Relaxed structures from a DFT study of an adlayer of SiH3 on Ni(111)

They can include metastable forms and reference structures, such as a clean host or a free molecule. Learned potentials proposed many of the starting structures, and made any amorphous part.

A slab (H12Ni64Si4, net moment 36 μB), relaxed in rev-vdW-DF2 with the first 32 atoms held:
80
Lattice="9.8909 0 0 -4.9455 8.5658 0 0 0 22.5" pbc="T T F"
Ni 0 0 6
Ni 2.473 0 6
Ni 4.946 0 6
Ni 7.418 0 6
Ni -1.236 2.141 6
Ni 1.236 2.141 6
Ni 3.709 2.141 6
Ni 6.182 2.141 6
Ni -2.473 4.283 6
Ni 0 4.283 6
Ni 2.473 4.283 6
Ni 4.946 4.283 6
Ni -3.709 6.424 6
Ni -1.236 6.424 6
Ni 1.236 6.424 6
Ni 3.709 6.424 6
Ni 0 1.428 8.019
Ni 2.473 1.428 8.019
Ni 4.946 1.428 8.019
Ni 7.418 1.428 8.019
Ni -1.236 3.569 8.019
Ni 1.236 3.569 8.019
Ni 3.709 3.569 8.019
Ni 6.182 3.569 8.019
Ni -2.473 5.71 8.019
Ni 0 5.71 8.019
Ni 2.473 5.71 8.019
Ni 4.946 5.71 8.019
Ni -3.709 7.852 8.019
Ni -1.236 7.852 8.019
Ni 1.236 7.852 8.019
Ni 3.709 7.852 8.019
Ni 1.238 0.707 10.035
Ni 3.721 0.704 10.03
Ni 6.186 0.709 10.04
Ni 8.674 0.699 10.031
Ni 2.482 2.849 10.023
Ni 7.425 2.847 10.023
Ni 4.958 2.852 10.04
Ni -1.228 4.989 10.042
Ni 1.229 4.989 10.046
Ni 3.712 4.994 10.029
Ni 6.177 4.981 10.027
Ni -2.464 7.129 10.015
Ni 2.484 7.128 10.013
Ni 0.01 2.858 10.056
Ni -0.001 7.144 10.054
Ni 4.943 7.142 10.05
Ni 3.715 2.122 12.004
Ni 8.634 2.119 12.029
Ni 2.477 4.266 12.005
Ni 7.418 4.267 12
Ni -3.674 6.41 12.015
Ni 1.274 6.432 12.03
Ni -2.463 8.545 11.988
Ni 2.508 8.536 12.015
Ni 1.328 2.143 12.076
Ni 6.214 2.179 12.087
Ni 4.937 4.222 12.101
Ni -1.299 6.426 12.083
Ni 3.657 6.42 12.083
Ni -0.04 8.541 12.149
Ni -0.003 4.215 12.171
Ni 4.972 8.497 12.156
H 1.627 2.096 13.629
H 4.636 0.318 13.694
Si 6.302 0.672 13.741
Si -0.001 1.549 13.738
H 6.214 2.329 13.699
H 4.657 4.11 13.685
Si 5.016 5.747 13.728
Si 0.059 5.835 13.747
H -1.543 6.389 13.656
H 3.448 6.357 13.671
H -0.201 4.212 13.799
H -4.687 8.487 13.781
H 6.577 0.464 15.198
H -0.221 1.829 15.191
H 5.29 5.937 15.187
H 0.309 6.13 15.194

A slab (H12Ni64Si4, net moment 36.3 μB), relaxed in rev-vdW-DF2 with the first 32 atoms held:
80
Lattice="9.8909 0 0 -4.9455 8.5658 0 0 0 22.5" pbc="T T F"
Ni 0 0 6
Ni 2.473 0 6
Ni 4.946 0 6
Ni 7.418 0 6
Ni -1.236 2.141 6
Ni 1.236 2.141 6
Ni 3.709 2.141 6
Ni 6.182 2.141 6
Ni -2.473 4.283 6
Ni 0 4.283 6
Ni 2.473 4.283 6
Ni 4.946 4.283 6
Ni -3.709 6.424 6
Ni -1.236 6.424 6
Ni 1.236 6.424 6
Ni 3.709 6.424 6
Ni 0 1.428 8.019
Ni 2.473 1.428 8.019
Ni 4.946 1.428 8.019
Ni 7.418 1.428 8.019
Ni -1.236 3.569 8.019
Ni 1.236 3.569 8.019
Ni 3.709 3.569 8.019
Ni 6.182 3.569 8.019
Ni -2.473 5.71 8.019
Ni 0 5.71 8.019
Ni 2.473 5.71 8.019
Ni 4.946 5.71 8.019
Ni -3.709 7.852 8.019
Ni -1.236 7.852 8.019
Ni 1.236 7.852 8.019
Ni 3.709 7.852 8.019
Ni 1.255 0.707 10.033
Ni 3.704 0.711 10.045
Ni 6.193 0.719 10.034
Ni 8.661 0.713 10.011
Ni 2.482 2.848 10.011
Ni 7.42 2.839 10.044
Ni -1.218 4.99 10.033
Ni 1.232 4.994 10.045
Ni 3.72 5.002 10.034
Ni 6.188 4.996 10.011
Ni 0.01 7.13 10.011
Ni 4.947 7.122 10.044
Ni 4.957 2.843 10.051
Ni 0.004 2.859 10.052
Ni -2.468 7.142 10.053
Ni 2.484 7.126 10.051
Ni 0.002 0.016 12.001
Ni 1.256 2.139 11.997
Ni -2.471 4.299 12.001
Ni 2.503 4.25 12.002
Ni 4.97 4.272 11.995
Ni -1.217 6.422 11.997
Ni 0.03 8.533 12.002
Ni 2.498 8.555 11.995
Ni -1.175 2.074 12.08
Ni 3.698 2.202 12.083
Ni -3.647 6.357 12.08
Ni 1.225 6.485 12.083
Ni 6.159 2.094 12.175
Ni -0.036 4.258 12.176
Ni 3.686 6.377 12.175
Ni -2.508 8.541 12.176
Si 3.895 0.735 13.741
H -1.072 1.858 13.653
H 3.556 2.396 13.657
Si 7.544 2.98 13.736
Si 1.422 5.017 13.741
H -3.545 6.141 13.654
H 1.084 6.679 13.658
Si 5.072 7.263 13.736
H 2.36 0.135 13.803
H 6.26 1.94 13.796
H -0.114 4.418 13.802
H 3.788 6.222 13.796
H 4.28 0.657 15.184
H 7.664 3.349 15.181
H 1.806 4.938 15.184
H 5.191 7.632 15.181
